Relaxed surfaces of CaPt4In6 (I-42m)

Miller indices refer to the conventional cell with roughly a = 7.1 Å, c = 10.1 Å. A slab's termination, or an adsorbate's site, needn't be the most stable one. Unless it was free, the lattice is the bulk crystal's, which may come from another functional.

A (110) slab (2 Ca, 12 In and 8 Pt atoms), relaxed in r2SCAN with the first 9 atoms held:
22
Lattice="7.0253 0 0 -0.0467 7.0252 0 0 0 23.2357" pbc="T T F"
In 4.374 0.257 10.775
Pt 1.782 0.734 10.775
In 6.751 2.65 10.775
Ca 3.489 3.513 10.775
Pt 6.256 5.238 10.775
In 1.416 5.572 12.461
Pt 6.496 0.526 12.551
In 1.745 1.756 13.25
In 5.234 5.269 13.25
In 4.963 2.049 7.654
Pt 3.136 3.863 7.907
In 1.581 1.849 8.206
In 5.14 5.432 8.206
Pt 6.519 0.503 9.028
In 1.42 5.568 9.015
Pt 2.969 4.03 14.067
In 4.984 2.028 14.207
Ca 0.079 6.9 15.584
Pt 2.698 1.538 15.669
Pt 5.459 4.317 15.669
In 0.919 3.552 15.868
In 3.433 6.083 15.868

A (110) slab (2 Ca, 12 In and 8 Pt atoms), relaxed in r2SCAN with the first 11 atoms held:
22
Lattice="7.0253 0 0 -0.0467 7.0252 0 0 0 23.2357" pbc="T T F"
In 4.963 2.049 6.404
Pt 3.136 3.863 6.657
In 1.581 1.849 6.956
In 5.14 5.432 6.956
Pt 6.519 0.503 7.778
In 1.42 5.568 7.765
In 4.374 0.257 9.525
Pt 1.782 0.734 9.525
In 6.751 2.65 9.525
Ca 3.489 3.513 9.525
Pt 6.256 5.238 9.525
In 1.421 5.567 11.253
Pt 6.486 0.536 11.363
In 1.734 1.876 11.928
In 5.114 5.279 11.928
Pt 2.935 4.063 12.879
In 4.959 2.053 12.969
Ca 0.079 6.901 14.275
Pt 2.649 1.58 14.387
Pt 5.417 4.366 14.387
In 0.851 3.559 14.626
In 3.426 6.15 14.626

A (110) slab (2 Ca, 12 In and 8 Pt atoms), relaxed in r2SCAN with the first 11 atoms held:
22
Lattice="7.0253 0 0 -0.0467 7.0252 0 0 0 23.2357" pbc="T T F"
In 0.919 3.552 6.118
In 3.433 6.083 6.118
Pt 2.698 1.538 6.317
Pt 5.459 4.317 6.317
Ca 0.079 6.9 6.401
In 4.984 2.028 7.779
Pt 2.969 4.03 7.919
In 1.745 1.756 8.736
In 5.234 5.269 8.736
Pt 6.496 0.526 9.434
In 1.416 5.572 9.525
In 4.346 0.278 11.12
In 6.729 2.678 11.12
Pt 1.774 0.748 11.238
Ca 3.464 3.538 11.193
Pt 6.242 5.246 11.238
Pt 6.483 0.539 12.908
In 1.39 5.598 12.983
In 1.522 1.909 13.759
In 5.08 5.491 13.759
Pt 3.102 3.898 14.083
In 4.929 2.082 14.284

A (110) slab with H added as an adsorbate (2 Ca, 1 H, 12 In and 8 Pt atoms), relaxed in r2SCAN with the first 11 atoms held:
23
Lattice="7.0253 0 0 -0.0467 7.0252 0 0 0 23.2357" pbc="T T F"
In 4.963 2.049 6.404
Pt 3.136 3.863 6.657
In 1.581 1.849 6.956
In 5.14 5.432 6.956
Pt 6.519 0.503 7.778
In 1.42 5.568 7.765
In 4.374 0.257 9.525
Pt 1.782 0.734 9.525
In 6.751 2.65 9.525
Ca 3.489 3.513 9.525
Pt 6.256 5.238 9.525
In 1.421 5.574 11.262
Pt 6.481 0.535 11.38
In 1.747 1.862 11.938
In 5.147 5.23 11.91
Pt 2.93 4.06 12.875
In 4.893 2.029 13.007
Ca 0.044 6.935 14.275
Pt 5.414 4.368 14.381
Pt 2.537 1.616 14.504
In 3.509 6.224 14.491
In 0.853 3.659 14.625
H 1.71 1.11 15.804

A (110) slab with H added as an adsorbate (2 Ca, 1 H, 12 In and 8 Pt atoms), relaxed in r2SCAN with the first 11 atoms held:
23
Lattice="7.0253 0 0 -0.0467 7.0252 0 0 0 23.2357" pbc="T T F"
In 0.919 3.552 6.118
In 3.433 6.083 6.118
Pt 2.698 1.538 6.317
Pt 5.459 4.317 6.317
Ca 0.079 6.9 6.401
In 4.984 2.028 7.779
Pt 2.969 4.03 7.919
In 1.745 1.756 8.736
In 5.234 5.269 8.736
Pt 6.496 0.526 9.434
In 1.416 5.572 9.525
In 4.356 0.265 11.121
In 6.742 2.668 11.121
Ca 3.479 3.523 11.115
Pt 1.797 0.779 11.256
Pt 6.212 5.223 11.256
Pt 6.478 0.544 12.918
In 1.37 5.618 12.891
In 1.515 1.914 13.804
In 5.074 5.497 13.804
In 4.861 2.15 14.099
Pt 3.017 3.982 14.204
H 1.959 5.032 14.893

A (110) slab with CO added as an adsorbate (1 C, 2 Ca, 12 In, 1 O and 8 Pt atoms), relaxed in r2SCAN with the first 11 atoms held:
24
Lattice="7.0253 0 0 -0.0467 7.0252 0 0 0 23.2357" pbc="T T F"
In 4.963 2.049 6.404
Pt 3.136 3.863 6.657
In 1.581 1.849 6.956
In 5.14 5.432 6.956
Pt 6.519 0.503 7.778
In 1.42 5.568 7.765
In 4.374 0.257 9.525
Pt 1.782 0.734 9.525
In 6.751 2.65 9.525
Ca 3.489 3.513 9.525
Pt 6.256 5.238 9.525
In 1.395 5.556 11.229
Pt 6.471 0.544 11.359
In 5.152 5.237 11.901
In 1.801 1.738 11.999
Pt 2.929 4.051 12.794
In 4.905 2.062 12.964
Ca 6.976 6.962 14.275
Pt 5.36 4.391 14.377
In 3.376 6.212 14.386
In 0.82 3.698 14.479
Pt 2.607 1.678 14.629
C 2.627 1.792 16.504
O 2.643 1.802 17.654

A (110) slab with CO added as an adsorbate (1 C, 2 Ca, 12 In, 1 O and 8 Pt atoms), relaxed in r2SCAN with the first 11 atoms held:
24
Lattice="7.0253 0 0 -0.0467 7.0252 0 0 0 23.2357" pbc="T T F"
In 4.963 2.049 6.404
Pt 3.136 3.863 6.657
In 1.581 1.849 6.956
In 5.14 5.432 6.956
Pt 6.519 0.503 7.778
In 1.42 5.568 7.765
In 4.374 0.257 9.525
Pt 1.782 0.734 9.525
In 6.751 2.65 9.525
Ca 3.489 3.513 9.525
Pt 6.256 5.238 9.525
In 1.416 5.585 11.251
Pt 6.485 0.549 11.366
In 1.783 1.827 11.903
In 5.194 5.252 11.972
Pt 2.947 4.056 12.813
In 4.956 2.105 12.954
Ca 0.044 0.09 14.36
Pt 2.657 1.618 14.372
In 0.771 3.533 14.382
In 3.158 6.126 14.512
Pt 5.306 4.423 14.573
C 5.711 5.41 16.103
O 6.243 6.249 16.733
